Relaxed structures from a DFT study of the ligand transfer O* + SOCl2 → O-SOCl* + Cl*, which hands Cl to a top In atom (originally bonded to 5 O) on bare bixbyite In2O3(111)

They can include metastable forms and reference structures, such as a clean host or a free molecule. Learned potentials proposed many of the starting structures, and made any amorphous part.

A slab (Cl2In48O73S), relaxed in r2SCAN+rVV10 with the first 40 atoms held:
124
Lattice="14.3236 0 0 -7.1618 12.4046 0 0 0 25" pbc="T T F"
O -0.072 6.263 6
O 1.769 9.211 6
O -1.705 9.331 6
O 3.417 6.011 6.369
O -3.668 6.436 6.37
O 0.243 12.359 6.369
O 10.505 0.03 6.508
O 8.788 2.981 6.468
O 1.933 3.287 6.508
O 5.347 3.3 6.468
O 7.343 6.12 6.468
O 9.039 9.083 6.508
In -0.003 8.268 6.784
In 6.966 1.944 6.857
In 9.152 5.06 6.857
In 5.36 5.396 6.857
In -1.804 5.543 6.966
In 3.259 8.071 6.965
In -1.463 11.191 6.966
In 10.611 2.016 7.104
In 3.6 2.203 7.105
In 1.517 5.307 7.093
In 7.267 8.181 7.105
In -3.327 8.433 7.094
In 1.802 11.065 7.093
In 0.326 2.225 7.333
In -5.4 11.005 7.333
In 5.066 11.575 7.333
O 1.904 0.682 7.372
O 12.775 1.308 7.37
O 6.798 10.41 7.373
O 5.116 0.781 7.595
O 11.085 4.04 7.595
O 5.277 7.579 7.595
O -0.346 4.232 7.854
O 3.665 9.989 7.854
O -3.326 10.585 7.854
O 1.596 7.308 8.069
O -1.633 7.364 8.07
O 0.03 10.133 8.069
O 7.22 2.195 8.957
O 5.45 5.049 8.956
O 8.804 5.144 8.956
O 10.516 1.809 9.233
O 3.47 2.388 9.232
O 7.49 8.204 9.237
O 1.929 4.867 9.37
O -3.916 8.29 9.361
O 1.976 11.639 9.375
O 0.308 1.989 9.467
O -5.597 11.142 9.466
O 5.29 11.674 9.472
In 5.355 1.297 9.748
In 2.043 0.828 9.811
In 12.579 1.358 9.823
In 10.527 3.982 9.756
In 5.604 7.127 9.757
In 6.864 10.219 9.856
In -0.005 4.137 9.973
In 7.157 4.131 9.972
In -3.584 10.329 9.964
In 3.581 10.334 9.978
In 1.735 6.91 10.119
In -2.053 7.439 10.121
In 0.299 10.45 10.123
In 8.716 1.138 10.196
In 3.791 4.285 10.19
In 8.971 6.965 10.181
O -0.313 6.278 10.48
O 1.876 8.995 10.485
O -1.578 9.533 10.492
O -1.934 3.394 10.577
O 5.194 9.037 10.594
O -3.25 12.384 10.558
O 6.824 0.064 10.717
O 10.854 5.871 10.708
O 3.802 6.46 10.713
O 5.509 3.114 10.986
O 8.863 3.208 10.988
O 7.091 6.059 10.982
O 1.623 0.887 11.871
O 12.714 0.955 11.873
O 7.175 10.543 11.918
O 0.339 4.033 12.093
O -3.863 10.121 12.071
O 3.494 10.679 12.1
O 3.23 4.228 12.348
O 9.2 7.455 12.311
O 9.038 0.68 12.357
In -0.334 6.043 12.616
O 1.54 6.959 12.575
O -1.921 7.578 12.559
In 2.084 9.099 12.622
In -1.797 9.654 12.637
O 0.344 10.255 12.585
In 7.051 0.071 12.849
In -1.53 2.963 12.85
In 10.715 6.064 12.848
In 3.705 6.252 12.844
In -3.804 12.271 12.772
In 5.364 9.597 12.864
In 11.054 0.19 12.986
In 1.795 2.726 12.974
In 8.66 9.417 13.002
In 14.3 0.011 13.139
In 8.954 2.863 13.091
In 5.17 3.21 13.087
In 7.353 6.307 13.085
O -1.939 4.978 13.434
O 3.809 8.236 13.442
O -1.897 11.585 13.444
O 6.969 2.136 13.474
O 8.969 4.956 13.473
O 5.526 5.282 13.478
O 3.662 1.832 13.56
O 10.9 2.25 13.575
O 6.911 8.295 13.555
O 0.066 1.999 13.937
O 5.395 11.459 13.947
O -5.424 11.395 13.976
O -4.402 9.25 14.919
S -4.525 10.518 15.698
Cl 7.926 10.493 16.573
Cl -3.441 9.832 17.476

A slab (Cl2In48O73S), relaxed in r2SCAN+rVV10 with the first 40 atoms held:
124
Lattice="14.3236 0 0 -7.1618 12.4046 0 0 0 25" pbc="T T F"
O -0.072 6.263 6
O 1.769 9.211 6
O -1.705 9.331 6
O 3.417 6.011 6.369
O -3.668 6.436 6.37
O 0.243 12.359 6.369
O 10.505 0.03 6.508
O 8.788 2.981 6.468
O 1.933 3.287 6.508
O 5.347 3.3 6.468
O 7.343 6.12 6.468
O 9.039 9.083 6.508
In -0.003 8.268 6.784
In 6.966 1.944 6.857
In 9.152 5.06 6.857
In 5.36 5.396 6.857
In -1.804 5.543 6.966
In 3.259 8.071 6.965
In -1.463 11.191 6.966
In 10.611 2.016 7.104
In 3.6 2.203 7.105
In 1.517 5.307 7.093
In 7.267 8.181 7.105
In -3.327 8.433 7.094
In 1.802 11.065 7.093
In 0.326 2.225 7.333
In -5.4 11.005 7.333
In 5.066 11.575 7.333
O 1.904 0.682 7.372
O 12.775 1.308 7.37
O 6.798 10.41 7.373
O 5.116 0.781 7.595
O 11.085 4.04 7.595
O 5.277 7.579 7.595
O -0.346 4.232 7.854
O 3.665 9.989 7.854
O -3.326 10.585 7.854
O 1.596 7.308 8.069
O -1.633 7.364 8.07
O 0.03 10.133 8.069
O 7.218 2.194 8.959
O 5.454 5.053 8.958
O 8.8 5.15 8.953
O 10.519 1.811 9.233
O 3.475 2.382 9.235
O 7.489 8.204 9.235
O 1.936 4.863 9.366
O -3.916 8.292 9.368
O 1.972 11.643 9.372
O 0.307 1.987 9.463
O -5.593 11.137 9.47
O 5.28 11.678 9.47
In 2.044 0.826 9.809
In 5.354 1.29 9.76
In 12.582 1.359 9.832
In 10.528 3.983 9.751
In 5.602 7.126 9.755
In 6.851 10.218 9.833
In 0 4.131 9.971
In 7.16 4.135 9.973
In -3.578 10.327 9.972
In 3.575 10.336 9.977
In 1.739 6.908 10.117
In -2.049 7.433 10.122
In 0.299 10.459 10.125
In 8.718 1.145 10.191
In 3.792 4.282 10.191
In 8.97 6.974 10.189
O -0.304 6.267 10.466
O 1.876 8.995 10.482
O -1.575 9.536 10.478
O -1.933 3.398 10.579
O 5.181 9.032 10.583
O -3.254 12.375 10.578
O 6.829 0.074 10.743
O 10.836 5.87 10.703
O 3.803 6.454 10.714
O 5.51 3.119 10.984
O 8.866 3.219 10.985
O 7.102 6.071 10.989
O 1.614 0.918 11.859
O 12.732 0.957 11.881
O 7.138 10.54 11.883
O 0.346 4.03 12.091
O -3.819 10.096 12.103
O 3.488 10.683 12.101
O 9.076 0.7 12.339
O 9.208 7.492 12.348
O 3.239 4.229 12.357
O -1.919 7.543 12.492
O 0.332 10.263 12.549
In -0.329 6.033 12.605
O 1.539 6.963 12.574
In 2.08 9.101 12.618
In -1.768 9.622 12.626
In 10.726 6.058 12.834
In 3.71 6.255 12.844
In -3.869 12.26 12.789
In 7.12 0.09 12.873
In -1.515 2.959 12.857
In 5.356 9.604 12.856
In 11.072 0.196 12.988
In 1.802 2.732 12.985
In 8.63 9.478 12.984
In 8.975 2.883 13.088
In 5.176 3.21 13.084
In 7.358 6.327 13.09
In 0 -0.001 13.163
O -1.932 4.973 13.441
O 3.809 8.24 13.439
O -1.894 11.643 13.44
O 6.99 2.163 13.463
O 8.979 4.975 13.477
O 5.535 5.291 13.476
O 3.668 1.825 13.568
O 10.913 2.259 13.584
O 6.92 8.317 13.581
O 0.077 2.001 13.95
O -5.439 11.348 13.942
O 5.397 11.457 13.949
O -1.891 9.596 14.992
S -1.936 10.97 15.522
Cl 0.119 11.713 15.612
Cl -1.985 10.519 17.606

A slab (Cl2In48O73S), relaxed in r2SCAN+rVV10 with the first 40 atoms held:
124
Lattice="14.3236 0 0 -7.1618 12.4046 0 0 0 25" pbc="T T F"
O -0.072 6.263 6
O 1.769 9.211 6
O -1.705 9.331 6
O 3.417 6.011 6.369
O -3.668 6.436 6.37
O 0.243 12.359 6.369
O 10.505 0.03 6.508
O 8.788 2.981 6.468
O 1.933 3.287 6.508
O 5.347 3.3 6.468
O 7.343 6.12 6.468
O 9.039 9.083 6.508
In -0.003 8.268 6.784
In 6.966 1.944 6.857
In 9.152 5.06 6.857
In 5.36 5.396 6.857
In -1.804 5.543 6.966
In 3.259 8.071 6.965
In -1.463 11.191 6.966
In 10.611 2.016 7.104
In 3.6 2.203 7.105
In 1.517 5.307 7.093
In 7.267 8.181 7.105
In -3.327 8.433 7.094
In 1.802 11.065 7.093
In 0.326 2.225 7.333
In -5.4 11.005 7.333
In 5.066 11.575 7.333
O 1.904 0.682 7.372
O 12.775 1.308 7.37
O 6.798 10.41 7.373
O 5.116 0.781 7.595
O 11.085 4.04 7.595
O 5.277 7.579 7.595
O -0.346 4.232 7.854
O 3.665 9.989 7.854
O -3.326 10.585 7.854
O 1.596 7.308 8.069
O -1.633 7.364 8.07
O 0.03 10.133 8.069
O 7.218 2.199 8.958
O 5.452 5.048 8.962
O 8.806 5.153 8.957
O 10.516 1.814 9.23
O 3.478 2.384 9.233
O 7.488 8.206 9.233
O 1.929 4.862 9.372
O -3.915 8.301 9.369
O 1.979 11.639 9.366
O 0.308 1.989 9.47
O -5.596 11.149 9.472
O 5.279 11.677 9.465
In 2.047 0.837 9.837
In 5.353 1.291 9.755
In 12.578 1.36 9.821
In 10.526 3.991 9.753
In 5.597 7.122 9.76
In 6.851 10.219 9.827
In -0.006 4.138 9.975
In 7.159 4.134 9.978
In -3.584 10.339 9.973
In 3.577 10.333 9.975
In 1.737 6.904 10.118
In -2.051 7.446 10.118
In 0.307 10.451 10.115
In 8.719 1.141 10.187
In 3.794 4.275 10.2
In 8.97 6.98 10.188
O -0.316 6.286 10.486
O 1.869 8.989 10.486
O -1.571 9.536 10.485
O -1.938 3.403 10.574
O 5.181 9.029 10.58
O -3.251 12.38 10.589
O 6.83 0.057 10.704
O 10.847 5.887 10.712
O 3.795 6.45 10.723
O 5.52 3.104 11.004
O 8.869 3.217 10.983
O 7.106 6.074 10.982
O 1.667 0.951 11.899
O 12.711 0.956 11.865
O 7.129 10.551 11.875
O 0.326 4.051 12.095
O -3.843 10.091 12.096
O 3.486 10.675 12.093
O 9.05 0.68 12.334
O 3.26 4.186 12.34
O 9.2 7.496 12.349
In -0.342 6.049 12.624
O 1.54 6.95 12.588
O -1.916 7.592 12.587
In 2.087 9.092 12.621
In -1.769 9.674 12.62
O 0.353 10.26 12.593
In 7.062 0.08 12.83
In -1.543 2.961 12.848
In 10.712 6.071 12.843
In -3.851 12.234 12.838
In 3.684 6.235 12.859
In 5.348 9.603 12.855
In 11.056 0.19 12.977
In 1.763 2.779 13.022
In 8.615 9.489 12.984
In 8.962 2.873 13.083
In 5.206 3.243 13.119
In 7.354 6.34 13.085
In 14.311 0.004 13.152
O 6.99 2.135 13.445
O -1.951 4.981 13.437
O 5.533 5.322 13.449
O 3.81 8.23 13.438
O -1.893 11.612 13.434
O 8.966 4.972 13.468
O 10.893 2.251 13.58
O 6.917 8.328 13.582
O 3.65 1.838 13.696
O 0.027 1.988 13.931
O -5.464 11.356 13.946
O 5.384 11.457 13.941
Cl 2.247 3.944 15.534
O 5.047 3.013 15.584
S 3.782 2.36 15.884
Cl 3.73 2.548 18.01

A slab (Cl2In48O73S), relaxed in r2SCAN+rVV10 with the first 40 atoms held:
124
Lattice="14.3236 0 0 -7.1618 12.4046 0 0 0 25" pbc="T T F"
O -0.072 6.263 6
O 1.769 9.211 6
O -1.705 9.331 6
O 3.417 6.011 6.369
O -3.668 6.436 6.37
O 0.243 12.359 6.369
O 10.505 0.03 6.508
O 8.788 2.981 6.468
O 1.933 3.287 6.508
O 5.347 3.3 6.468
O 7.343 6.12 6.468
O 9.039 9.083 6.508
In -0.003 8.268 6.784
In 6.966 1.944 6.857
In 9.152 5.06 6.857
In 5.36 5.396 6.857
In -1.804 5.543 6.966
In 3.259 8.071 6.965
In -1.463 11.191 6.966
In 10.611 2.016 7.104
In 3.6 2.203 7.105
In 1.517 5.307 7.093
In 7.267 8.181 7.105
In -3.327 8.433 7.094
In 1.802 11.065 7.093
In 0.326 2.225 7.333
In -5.4 11.005 7.333
In 5.066 11.575 7.333
O 1.904 0.682 7.372
O 12.775 1.308 7.37
O 6.798 10.41 7.373
O 5.116 0.781 7.595
O 11.085 4.04 7.595
O 5.277 7.579 7.595
O -0.346 4.232 7.854
O 3.665 9.989 7.854
O -3.326 10.585 7.854
O 1.596 7.308 8.069
O -1.633 7.364 8.07
O 0.03 10.133 8.069
O 7.221 2.2 8.95
O 5.439 5.05 8.965
O 8.807 5.154 8.951
O 10.518 1.815 9.228
O 3.492 2.376 9.243
O 7.478 8.206 9.239
O 1.935 4.859 9.377
O -3.917 8.29 9.361
O 1.976 11.656 9.353
O 0.311 1.985 9.48
O -5.595 11.171 9.487
O 5.282 11.68 9.465
In 10.524 3.993 9.749
In 5.355 1.293 9.751
In 12.578 1.361 9.82
In 5.564 7.109 9.793
In 6.849 10.216 9.829
In 2.045 0.864 9.887
In 7.165 4.14 9.954
In -0.016 4.152 9.963
In -3.586 10.322 9.954
In 3.579 10.346 9.965
In 1.737 6.908 10.135
In -2.05 7.431 10.12
In 0.308 10.453 10.104
In 8.719 1.147 10.178
In 3.793 4.263 10.225
In 8.961 6.98 10.183
O 1.886 9.024 10.447
O -0.34 6.268 10.484
O -1.574 9.531 10.48
O -1.949 3.397 10.567
O 5.174 9.028 10.586
O -3.254 12.364 10.591
O 6.824 0.058 10.691
O 10.829 5.888 10.716
O 3.789 6.391 10.813
O 5.568 3.102 11.006
O 8.868 3.217 10.977
O 7.108 6.07 10.977
O 12.735 0.965 11.87
O 7.124 10.576 11.874
O 1.78 1.065 11.997
O 0.301 4.056 12.059
O -3.853 10.036 12.076
O 3.493 10.703 12.082
O 9.041 0.691 12.335
O 3.355 3.992 12.367
O 1.504 7.027 12.413
O 9.186 7.493 12.355
O -1.912 7.583 12.601
In 2.093 9.118 12.589
In -1.755 9.652 12.611
O 0.349 10.279 12.578
In -0.316 6.043 12.663
In 7.057 0.074 12.808
In -1.562 2.978 12.828
In 10.706 6.07 12.845
In -3.882 12.12 12.761
In 5.325 9.602 12.865
In 11.064 0.199 12.976
In 3.533 6.187 13.002
In 8.586 9.478 12.977
In 8.964 2.875 13.074
In 5.332 3.396 13.109
In 7.349 6.374 13.076
In -0.007 0.028 13.172
In 1.691 2.924 13.153
O -1.961 4.982 13.43
O 3.773 8.241 13.44
O -1.916 11.609 13.399
O 6.976 2.132 13.46
O 8.943 4.971 13.461
O 5.514 5.43 13.454
O 10.89 2.252 13.574
O 6.902 8.351 13.593
O -5.471 11.342 13.932
O 5.389 11.468 13.945
O 3.72 1.629 13.963
O -0.001 2.014 13.96
Cl 1.887 5.086 14.777
S 4.26 1.73 15.422
O 4.923 3.051 15.43
Cl 2.443 1.969 16.453

A slab (Cl2In48O73S), relaxed in r2SCAN+rVV10 with the first 40 atoms held:
124
Lattice="14.3236 0 0 -7.1618 12.4046 0 0 0 25" pbc="T T F"
O -0.072 6.263 6
O 1.769 9.211 6
O -1.705 9.331 6
O 3.417 6.011 6.369
O -3.668 6.436 6.37
O 0.243 12.359 6.369
O 10.505 0.03 6.508
O 8.788 2.981 6.468
O 1.933 3.287 6.508
O 5.347 3.3 6.468
O 7.343 6.12 6.468
O 9.039 9.083 6.508
In -0.003 8.268 6.784
In 6.966 1.944 6.857
In 9.152 5.06 6.857
In 5.36 5.396 6.857
In -1.804 5.543 6.966
In 3.259 8.071 6.965
In -1.463 11.191 6.966
In 10.611 2.016 7.104
In 3.6 2.203 7.105
In 1.517 5.307 7.093
In 7.267 8.181 7.105
In -3.327 8.433 7.094
In 1.802 11.065 7.093
In 0.326 2.225 7.333
In -5.4 11.005 7.333
In 5.066 11.575 7.333
O 1.904 0.682 7.372
O 12.775 1.308 7.37
O 6.798 10.41 7.373
O 5.116 0.781 7.595
O 11.085 4.04 7.595
O 5.277 7.579 7.595
O -0.346 4.232 7.854
O 3.665 9.989 7.854
O -3.326 10.585 7.854
O 1.596 7.308 8.069
O -1.633 7.364 8.07
O 0.03 10.133 8.069
O 8.799 5.157 8.949
O 7.232 2.178 8.95
O 5.462 5.056 8.959
O 10.529 1.812 9.219
O 3.484 2.367 9.23
O 7.48 8.205 9.238
O 1.937 4.863 9.331
O -3.9 8.314 9.414
O 1.967 11.654 9.354
O 0.301 1.978 9.453
O -5.567 11.141 9.49
O 5.282 11.675 9.473
In 10.536 3.986 9.743
In 2.037 0.849 9.835
In 5.358 1.294 9.758
In 12.583 1.359 9.83
In 5.57 7.123 9.786
In 6.861 10.216 9.839
In 0.011 4.118 9.971
In 7.171 4.142 9.969
In -3.548 10.338 9.996
In 3.57 10.344 9.981
In 8.735 1.163 10.146
In 1.736 6.908 10.131
In -2.038 7.385 10.12
In 0.295 10.467 10.094
In 3.795 4.287 10.163
In 8.962 6.986 10.197
O -0.311 6.226 10.467
O 1.844 9.036 10.481
O -1.548 9.509 10.501
O -1.94 3.387 10.575
O 5.176 9.046 10.592
O -3.247 12.381 10.622
O 10.813 5.865 10.699
O 6.82 0.051 10.768
O 3.785 6.448 10.762
O 5.572 3.085 10.959
O 8.877 3.225 10.977
O 7.111 6.081 10.992
O 12.725 0.944 11.877
O 1.582 0.988 11.88
O 7.169 10.511 11.888
O 0.334 3.986 12.076
O 3.455 10.673 12.118
O 3.286 4.11 12.212
O -3.667 10.184 12.232
O 9.165 0.72 12.254
O 1.479 7.027 12.449
O 9.244 7.529 12.353
O -1.909 7.455 12.468
In -0.289 5.955 12.648
In 2.08 9.09 12.615
In -1.716 9.486 12.635
O 0.271 10.319 12.663
In 7.284 0.097 12.833
In 10.723 6.035 12.829
In -3.979 12.31 12.775
In -1.51 2.937 12.872
In 5.345 9.546 12.861
In 11.099 0.177 13.003
In 5.174 3.182 13.041
In 3.56 6.129 12.976
In 8.643 9.464 13.019
In 9.006 2.894 13.076
In 7.312 6.306 13.097
In 14.308 -0.001 13.156
In 1.806 2.832 13.151
O 7.022 2.105 13.449
O -1.948 4.939 13.448
O 3.791 8.186 13.416
O 8.963 4.98 13.462
O 5.518 5.24 13.46
O 3.699 1.774 13.599
O 10.912 2.232 13.625
O 6.929 8.296 13.6
O -5.464 11.338 13.948
O 5.406 11.409 13.935
O -1.883 11.84 13.854
O 0.05 1.967 13.978
Cl 2.034 4.969 14.809
Cl -1.655 9.329 15.275
S -1.46 11.666 15.303
O -0.03 11.938 15.35

A slab (Cl2In48O73S), relaxed in r2SCAN+rVV10 with the first 40 atoms held:
124
Lattice="14.3236 0 0 -7.1618 12.4046 0 0 0 25" pbc="T T F"
O -0.072 6.263 6
O 1.769 9.211 6
O -1.705 9.331 6
O 3.417 6.011 6.369
O -3.668 6.436 6.37
O 0.243 12.359 6.369
O 10.505 0.03 6.508
O 8.788 2.981 6.468
O 1.933 3.287 6.508
O 5.347 3.3 6.468
O 7.343 6.12 6.468
O 9.039 9.083 6.508
In -0.003 8.268 6.784
In 6.966 1.944 6.857
In 9.152 5.06 6.857
In 5.36 5.396 6.857
In -1.804 5.543 6.966
In 3.259 8.071 6.965
In -1.463 11.191 6.966
In 10.611 2.016 7.104
In 3.6 2.203 7.105
In 1.517 5.307 7.093
In 7.267 8.181 7.105
In -3.327 8.433 7.094
In 1.802 11.065 7.093
In 0.326 2.225 7.333
In -5.4 11.005 7.333
In 5.066 11.575 7.333
O 1.904 0.682 7.372
O 12.775 1.308 7.37
O 6.798 10.41 7.373
O 5.116 0.781 7.595
O 11.085 4.04 7.595
O 5.277 7.579 7.595
O -0.346 4.232 7.854
O 3.665 9.989 7.854
O -3.326 10.585 7.854
O 1.596 7.308 8.069
O -1.633 7.364 8.07
O 0.03 10.133 8.069
O 7.241 2.202 8.958
O 5.468 5.047 8.955
O 8.822 5.146 8.983
O 10.494 1.844 9.245
O 3.478 2.37 9.234
O 7.488 8.183 9.246
O 1.935 4.873 9.329
O 1.98 11.658 9.345
O -3.908 8.283 9.395
O 0.307 1.979 9.461
O -5.595 11.145 9.475
O 5.283 11.683 9.463
In 5.337 1.281 9.754
In 12.579 1.367 9.809
In 10.536 4.011 9.786
In 5.558 7.126 9.754
In 6.857 10.214 9.833
In 2.038 0.839 9.881
In 0.011 4.136 9.965
In 7.157 4.126 9.974
In -3.59 10.328 9.984
In 3.582 10.346 9.958
In 1.74 6.914 10.121
In -2.007 7.435 10.111
In 0.31 10.454 10.107
In 8.709 1.141 10.167
In 3.79 4.283 10.171
In 8.973 6.971 10.222
O 1.891 9.033 10.436
O -0.326 6.248 10.51
O -1.569 9.527 10.488
O -1.94 3.399 10.557
O 5.185 9.039 10.576
O -3.257 12.36 10.613
O 6.823 0.06 10.695
O 3.802 6.438 10.745
O 10.847 5.921 10.783
O 5.557 3.084 10.983
O 7.083 6.067 10.99
O 8.862 3.275 11.078
O 1.641 0.947 11.932
O 12.724 0.954 11.854
O 7.135 10.524 11.886
O 0.346 3.977 12.048
O -3.849 9.998 12.106
O 3.501 10.696 12.077
O 3.258 4.133 12.227
O 9.036 0.628 12.318
O 1.534 7.039 12.379
O 9.112 7.342 12.468
In 2.105 9.112 12.578
In -1.752 9.681 12.623
O 0.367 10.283 12.565
In -0.199 5.953 12.704
O -1.762 7.619 12.668
In 7.024 0.046 12.822
In -1.511 2.957 12.815
In 3.503 6.157 12.949
In -3.405 6.315 12.896
In 5.321 9.623 12.853
In -3.855 12.269 12.883
In 11.086 0.183 12.96
In 7.076 6.463 13.031
In 8.621 9.48 13.012
In 8.925 2.667 13.09
In 1.794 2.802 13.139
In 5.127 3.19 13.067
In 0.01 0.012 13.161
O -1.928 4.966 13.388
O 3.805 8.211 13.4
O -1.911 11.585 13.443
O 6.949 2.094 13.49
O 10.886 2.248 13.542
O 5.44 5.279 13.495
O 3.663 1.832 13.658
O 6.888 8.396 13.66
O 5.394 11.467 13.945
O 0.013 1.989 13.961
O 8.523 4.841 13.978
O -5.455 11.338 13.957
Cl 1.768 5.1 14.738
O 10.162 6.264 15.063
S 9.001 5.39 15.349
Cl 9.783 3.633 16.178
